Relaxed structures from a DFT study of SO2 adsorbed on bare Co(0001)

They can include metastable forms and reference structures, such as a clean host or a free molecule. Learned potentials proposed many of the starting structures, and made any amorphous part.

The free adsorbate (2 O and 1 S atoms), relaxed in r2SCAN+rVV10:
3
pbc="F F F"
O -1.254 0.145 0.011
S 0.038 -0.483 -0.034
O 1.216 0.338 0.023

A slab (64 Co, 2 O and 1 S atoms, net moment 115.5 μB), relaxed in r2SCAN+rVV10 with the first 32 atoms held:
67
Lattice="9.8533 0 0 -4.9267 8.5332 0 0 0 23" pbc="T T F"
Co 0 1.422 5
Co 2.463 1.422 5
Co 4.927 1.422 5
Co 7.39 1.422 5
Co -1.232 3.555 5
Co 1.232 3.555 5
Co 3.695 3.555 5
Co 6.158 3.555 5
Co -2.463 5.689 5
Co 0 5.689 5
Co 2.463 5.689 5
Co 4.927 5.689 5
Co -3.695 7.822 5
Co -1.232 7.822 5
Co 1.232 7.822 5
Co 3.695 7.822 5
Co 1.232 0.711 7.001
Co 3.695 0.711 7.001
Co 6.158 0.711 7.001
Co 8.622 0.711 7.001
Co 0 2.844 7.001
Co 2.463 2.844 7.001
Co 4.927 2.844 7.001
Co 7.39 2.844 7.001
Co -1.232 4.978 7.001
Co 1.232 4.978 7.001
Co 3.695 4.978 7.001
Co 6.158 4.978 7.001
Co -2.463 7.111 7.001
Co 0 7.111 7.001
Co 2.463 7.111 7.001
Co 4.927 7.111 7.001
Co 4.881 1.445 9.043
Co 3.656 3.582 9.042
Co -2.503 5.718 9.049
Co -0.039 5.715 9.045
Co 4.888 5.712 9.045
Co 1.192 7.848 9.045
Co -0.037 1.449 9.093
Co 2.406 1.445 9.079
Co 7.357 1.461 9.094
Co -1.287 3.565 9.107
Co 1.186 3.577 9.05
Co 6.132 3.572 9.069
Co 2.427 5.713 9.053
Co -1.271 7.848 9.052
Co -3.739 7.864 9.076
Co 3.655 7.852 9.051
Co 3.655 0.735 10.974
Co 6.104 0.723 10.962
Co 8.547 0.67 11.02
Co 0.004 2.942 11.049
Co 2.462 2.881 10.969
Co 4.889 2.857 10.967
Co -1.258 5.034 10.973
Co 1.207 5.01 10.973
Co 3.661 4.995 10.977
Co 6.127 5.002 10.97
Co -2.497 7.136 10.974
Co -0.037 7.137 10.975
Co 2.418 7.127 10.968
Co 4.893 7.09 10.964
Co 1.223 0.714 11.092
Co 7.316 2.868 11.147
O -0.155 1.26 12.547
S -0.551 2.747 13.139
O 7.777 2.812 13.128

A slab (64 Co, 2 O and 1 S atoms, net moment 115.4 μB), relaxed in r2SCAN+rVV10 with the first 32 atoms held:
67
Lattice="9.8533 0 0 -4.9267 8.5332 0 0 0 23" pbc="T T F"
Co 0 1.422 5
Co 2.463 1.422 5
Co 4.927 1.422 5
Co 7.39 1.422 5
Co -1.232 3.555 5
Co 1.232 3.555 5
Co 3.695 3.555 5
Co 6.158 3.555 5
Co -2.463 5.689 5
Co 0 5.689 5
Co 2.463 5.689 5
Co 4.927 5.689 5
Co -3.695 7.822 5
Co -1.232 7.822 5
Co 1.232 7.822 5
Co 3.695 7.822 5
Co 1.232 0.711 7.001
Co 3.695 0.711 7.001
Co 6.158 0.711 7.001
Co 8.622 0.711 7.001
Co 0 2.844 7.001
Co 2.463 2.844 7.001
Co 4.927 2.844 7.001
Co 7.39 2.844 7.001
Co -1.232 4.978 7.001
Co 1.232 4.978 7.001
Co 3.695 4.978 7.001
Co 6.158 4.978 7.001
Co -2.463 7.111 7.001
Co 0 7.111 7.001
Co 2.463 7.111 7.001
Co 4.927 7.111 7.001
Co 4.89 1.446 9.05
Co 7.349 1.447 9.048
Co -1.272 3.585 9.046
Co 3.655 3.585 9.047
Co -2.505 5.718 9.046
Co 4.888 5.718 9.047
Co -3.735 7.86 9.045
Co -0.04 1.453 9.054
Co 2.426 1.451 9.054
Co 1.194 3.589 9.061
Co 6.118 3.58 9.056
Co -0.029 5.716 9.098
Co 2.415 5.719 9.101
Co -1.253 7.838 9.072
Co 1.194 7.826 9.11
Co 3.64 7.839 9.072
Co 1.198 0.748 10.981
Co 3.656 0.746 10.971
Co 6.125 0.746 10.975
Co 8.595 0.746 10.969
Co -0.025 2.876 10.976
Co 2.424 2.874 10.974
Co 4.892 2.863 10.975
Co 7.36 2.863 10.974
Co -1.293 4.972 10.969
Co 3.692 4.972 10.969
Co 6.126 4.993 10.97
Co -2.521 7.131 10.965
Co 4.916 7.13 10.965
Co 1.201 4.989 11.078
Co -0.105 7.14 11.097
Co 2.499 7.143 11.102
S 1.188 6.125 13
O -0.06 7.016 13.09
O 2.427 7.028 13.09

A slab (64 Co, 2 O and 1 S atoms, net moment 103.2 μB), relaxed in rev-vdW-DF2 with the first 32 atoms held:
67
Lattice="9.8918 0 0 -4.9459 8.5665 0 0 0 23.0897" pbc="T T F"
Co 0 1.428 5.019
Co 2.473 1.428 5.019
Co 4.946 1.428 5.019
Co 7.419 1.428 5.019
Co -1.237 3.569 5.019
Co 1.237 3.569 5.019
Co 3.709 3.569 5.019
Co 6.182 3.569 5.019
Co -2.473 5.711 5.019
Co 0 5.711 5.019
Co 2.473 5.711 5.019
Co 4.946 5.711 5.019
Co -3.709 7.853 5.019
Co -1.237 7.853 5.019
Co 1.237 7.853 5.019
Co 3.709 7.853 5.019
Co 1.237 0.714 7.028
Co 3.709 0.714 7.028
Co 6.182 0.714 7.028
Co 8.656 0.714 7.028
Co 0 2.855 7.028
Co 2.473 2.855 7.028
Co 4.946 2.855 7.028
Co 7.419 2.855 7.028
Co -1.237 4.997 7.028
Co 1.237 4.997 7.028
Co 3.709 4.997 7.028
Co 6.182 4.997 7.028
Co -2.473 7.139 7.028
Co 0 7.139 7.028
Co 2.473 7.139 7.028
Co 4.946 7.139 7.028
Co 1.255 3.566 9.033
Co 0.013 1.427 9.085
Co 2.467 1.418 9.084
Co 4.952 1.425 9.06
Co 7.436 1.437 9.096
Co -1.247 3.559 9.068
Co 3.726 3.563 9.061
Co 6.207 3.55 9.086
Co -2.472 5.712 9.058
Co 0.01 5.706 9.058
Co 2.485 5.708 9.057
Co 4.955 5.698 9.056
Co -1.229 7.849 9.064
Co 3.718 7.85 9.055
Co -3.702 7.868 9.089
Co 1.246 7.852 9.058
Co 8.649 0.632 11.024
Co 3.697 0.712 11.007
Co 6.175 0.703 10.997
Co 4.945 2.842 11.006
Co 0.027 2.945 11.003
Co 2.487 2.866 10.997
Co -1.231 5.035 10.987
Co 1.249 5.009 10.993
Co 3.712 4.983 11.005
Co 6.192 4.988 11.002
Co -2.466 7.143 11.006
Co 0.004 7.144 11.005
Co 2.465 7.119 10.993
Co 4.956 7.078 10.986
Co 1.224 0.71 11.136
Co 7.435 2.86 11.152
O -0.136 0.841 12.726
S -0.394 2.425 13.029
O 7.953 2.629 13.072

A slab (64 Co, 2 O and 1 S atoms, net moment 105.3 μB), relaxed in vdW-DF2 with the first 32 atoms held:
67
Lattice="10.2031 0 0 -5.1016 8.8362 0 0 0 23.8165" pbc="T T F"
Co 0 1.472 5.178
Co 2.55 1.472 5.178
Co 5.102 1.472 5.178
Co 7.652 1.472 5.178
Co -1.276 3.681 5.178
Co 1.276 3.681 5.178
Co 3.826 3.681 5.178
Co 6.377 3.681 5.178
Co -2.55 5.891 5.178
Co 0 5.891 5.178
Co 2.55 5.891 5.178
Co 5.102 5.891 5.178
Co -3.826 8.1 5.178
Co -1.276 8.1 5.178
Co 1.276 8.1 5.178
Co 3.826 8.1 5.178
Co 1.276 0.736 7.25
Co 3.826 0.736 7.25
Co 6.377 0.736 7.25
Co 8.928 0.736 7.25
Co 0 2.945 7.25
Co 2.55 2.945 7.25
Co 5.102 2.945 7.25
Co 7.652 2.945 7.25
Co -1.276 5.155 7.25
Co 1.276 5.155 7.25
Co 3.826 5.155 7.25
Co 6.377 5.155 7.25
Co -2.55 7.363 7.25
Co 0 7.363 7.25
Co 2.55 7.363 7.25
Co 5.102 7.363 7.25
Co 5.108 1.463 9.344
Co 1.292 3.667 9.32
Co 3.844 3.668 9.345
Co -2.553 5.884 9.34
Co 0.011 5.879 9.34
Co 2.566 5.88 9.34
Co 5.111 5.867 9.338
Co 1.287 8.093 9.341
Co 3.839 8.092 9.341
Co 0.011 1.472 9.4
Co 2.542 1.454 9.374
Co 7.674 1.476 9.401
Co -1.283 3.661 9.373
Co 6.406 3.652 9.376
Co -3.822 8.113 9.38
Co -1.269 8.089 9.351
Co 6.359 0.715 11.338
Co 2.569 2.946 11.337
Co 5.099 2.92 11.35
Co 3.826 5.127 11.347
Co 6.388 5.134 11.344
Co -1.273 5.203 11.322
Co 1.29 5.163 11.331
Co 2.538 7.33 11.332
Co 5.114 7.273 11.323
Co -2.548 7.361 11.349
Co 0.004 7.364 11.347
Co 8.896 0.607 11.386
Co 3.81 0.727 11.351
Co 0.044 3.07 11.388
Co 1.273 0.71 11.494
Co 7.654 2.948 11.522
O -0.167 0.91 13.106
S -0.411 2.5 13.499
O 8.237 2.74 13.492

The free adsorbate (2 O and 1 S atoms), relaxed in rev-vdW-DF2:
3
pbc="F F F"
O -1.266 0.146 0.011
S 0.038 -0.487 -0.034
O 1.228 0.341 0.023

The free adsorbate (2 O and 1 S atoms), relaxed in vdW-DF2:
3
pbc="F F F"
O -1.276 0.147 0.011
S 0.039 -0.491 -0.035
O 1.237 0.344 0.024
